Relaxed structures: Fm-3m YH2(110) on Cmcm TiSi2(010)

2 cells of YH2(110) on 3 of TiSi2(010), with [1-10] along [001]; the film is strained by +1.8% and −2.9% in the plane and −0.2% along its normal. The learned potential PET-MAD placed the film on the substrate, for up to three pairs of terminations. DFT then relaxed up to 6 Å on each side of the interface, with the rest of the substrate held and the rest of the film rigid, and the same atoms of each slab alone.

The strained slab of Fm-3m YH2(110) alone (28 H and 14 Y atoms), relaxed in r2SCAN+rVV10:
42
Lattice="0 3.5634 0 -10.5672 0 0 0 0 25.6" pbc="T T F"
H -8.401 2.668 7.223
H -5.701 2.667 7.223
H -3.118 2.668 7.223
H -0.418 2.667 7.223
Y -9.693 0.886 7.52
Y -4.409 0.886 7.52
H -8.348 0.886 9.148
H -5.754 0.886 9.147
H -3.064 0.886 9.148
H -0.471 0.886 9.147
Y -7.051 2.668 9.133
Y -1.768 2.668 9.133
Y -9.693 0.887 10.98
Y -4.41 0.887 10.98
H -8.335 2.669 10.982
H -5.767 2.669 10.982
H -3.052 2.669 10.982
H -0.483 2.669 10.982
H -8.385 0.888 12.801
H -5.717 0.888 12.802
H -3.101 0.888 12.801
H -0.434 0.888 12.802
Y -7.051 2.669 12.801
Y -1.768 2.669 12.801
Y -9.692 0.886 14.614
Y -4.408 0.886 14.614
H -8.336 2.669 14.631
H -5.765 2.67 14.631
H -3.053 2.669 14.631
H -0.481 2.67 14.631
H -8.364 0.884 16.454
H -5.734 0.882 16.456
H -3.081 0.884 16.454
H -0.451 0.882 16.456
Y -7.049 2.664 16.507
Y -1.766 2.664 16.507
Y -9.688 0.879 18.106
Y -4.405 0.879 18.106
H -8.418 2.662 18.436
H -5.676 2.666 18.442
H -3.135 2.662 18.436
H -0.392 2.666 18.442

The interface (28 H, 24 Si, 12 Ti and 14 Y atoms), relaxed in r2SCAN+rVV10:
78
Lattice="0 3.5634 0 -10.5672 0 0 0 0 38.4" pbc="T T F"
Ti -7.048 0.891 6.667
Ti -3.526 0.891 6.667
Ti -0.003 0.891 6.667
Si -8.809 2.673 6.85
Si -5.287 2.673 6.85
Si -1.764 2.673 6.85
Si -8.807 0.889 8.578
Si -5.284 0.889 8.578
Si -1.762 0.889 8.578
Ti -7.044 2.67 9.247
Ti -3.522 2.67 9.247
Ti 0.001 2.67 9.247
Si -7.045 0.891 11.2
Si -3.522 0.891 11.2
Si 0 0.891 11.2
Si -8.806 2.673 11.207
Si -5.284 2.673 11.207
Si -1.761 2.673 11.207
Ti -8.806 0.891 13.187
Ti -5.284 0.891 13.187
Ti -1.761 0.891 13.187
Si 0 2.673 13.746
Si -7.033 2.673 13.784
Si -3.534 2.673 13.785
Si -7.028 0.891 15.389
Si -3.539 0.891 15.39
Si 0 0.891 15.356
Ti -8.801 2.673 15.883
Ti -1.767 2.673 15.884
Ti -5.284 2.673 16.029
Si -8.888 0.892 17.837
Si -1.68 0.892 17.84
Si -7.106 2.674 18.005
Si -3.463 2.674 18.005
Si 0 2.673 18.053
Si -5.284 0.892 18.173
Y -7.633 0.894 20.448
Y -2.945 0.893 20.448
H -8.944 2.676 20.821
H -1.636 2.676 20.822
H -6.573 2.675 20.935
H -4.007 2.675 20.934
Y -0.006 2.676 22.285
H -9.217 0.895 22.375
H -1.361 0.895 22.376
H -6.616 0.895 22.519
H -3.963 0.895 22.519
Y -5.289 2.676 22.605
H -9.309 2.677 24.213
H -1.27 2.677 24.213
Y -7.974 0.895 24.325
Y -2.604 0.895 24.325
H -6.668 2.677 24.338
H -3.91 2.677 24.339
H -9.239 0.896 26.129
H -6.623 0.896 26.128
H -3.955 0.896 26.129
H -1.339 0.896 26.128
Y -5.289 2.677 26.128
Y -0.006 2.677 26.128
Y -7.929 0.893 27.941
Y -2.646 0.893 27.941
H -9.286 2.677 27.958
H -6.574 2.677 27.958
H -4.003 2.677 27.958
H -1.291 2.677 27.958
H -9.256 0.89 29.783
H -6.602 0.891 29.781
H -3.972 0.89 29.783
H -1.319 0.891 29.781
Y -5.287 2.671 29.834
Y -0.003 2.671 29.834
Y -7.926 0.887 31.433
Y -2.642 0.887 31.433
H -9.197 2.674 31.769
H -6.656 2.67 31.763
H -3.913 2.674 31.769
H -1.372 2.67 31.763

The interface (28 H, 24 Si, 12 Ti and 14 Y atoms), relaxed in r2SCAN+rVV10:
78
Lattice="0 3.5634 0 -10.5672 0 0 0 0 38.4" pbc="T T F"
Si -8.805 0.889 6.63
Si -5.283 0.889 6.63
Si -1.76 0.889 6.63
Ti -7.045 2.671 7.22
Ti -3.522 2.671 7.22
Ti 0 2.671 7.22
Si -10.565 0.893 9.172
Si -7.043 0.893 9.172
Si -3.52 0.893 9.172
Si -8.805 2.675 9.194
Si -5.282 2.675 9.194
Si -1.76 2.675 9.194
Ti -8.806 0.891 11.19
Ti -5.284 0.891 11.19
Ti -1.761 0.891 11.19
Si -7.045 2.673 11.762
Si -3.522 2.673 11.762
Si 0 2.673 11.762
Si -7.045 0.891 13.338
Si -3.522 0.891 13.338
Si 0 0.891 13.338
Ti -8.817 2.673 13.941
Ti -5.274 2.673 13.94
Ti -1.762 2.673 13.959
Si -8.819 0.892 15.929
Si -5.275 0.892 15.929
Si -7.047 2.673 15.907
Si -1.764 0.892 16.019
Si -3.5 2.673 15.976
Si -0.027 2.674 15.977
Ti -7.05 0.892 17.902
Si -8.858 2.674 17.944
Si -5.243 2.674 17.939
Ti -3.435 0.893 18.02
Ti -0.101 0.892 18.023
Si -1.769 2.675 19.125
H -3.516 0.894 20.013
H -0.042 0.894 20.046
Y -9.475 2.676 20.601
Y -4.633 2.676 20.599
H -8.263 0.894 20.732
H -5.846 0.894 20.73
Y -1.77 0.894 21.66
H -3.089 2.676 22.166
H -0.453 2.676 22.165
H -8.326 2.676 22.439
H -5.784 2.676 22.437
Y -7.055 0.895 22.49
H -2.989 0.895 24.032
H -0.555 0.895 24.031
Y -9.758 2.677 24.117
Y -4.353 2.677 24.117
H -8.442 0.895 24.222
H -5.669 0.895 24.222
Y -7.056 0.895 25.96
Y -1.772 0.895 25.96
H -8.389 2.677 25.96
H -5.721 2.677 25.962
H -3.106 2.677 25.96
H -0.438 2.677 25.962
H -8.341 0.894 27.791
H -5.769 0.895 27.79
H -3.057 0.894 27.791
H -0.485 0.895 27.79
Y -9.696 2.675 27.773
Y -4.412 2.675 27.773
H -8.368 2.673 29.613
H -5.739 2.671 29.615
H -3.085 2.673 29.613
H -0.455 2.671 29.615
Y -7.054 0.889 29.666
Y -1.77 0.889 29.666
Y -9.692 2.668 31.265
Y -4.409 2.668 31.265
H -8.422 0.887 31.595
H -5.68 0.891 31.601
H -3.139 0.887 31.595
H -0.396 0.891 31.601
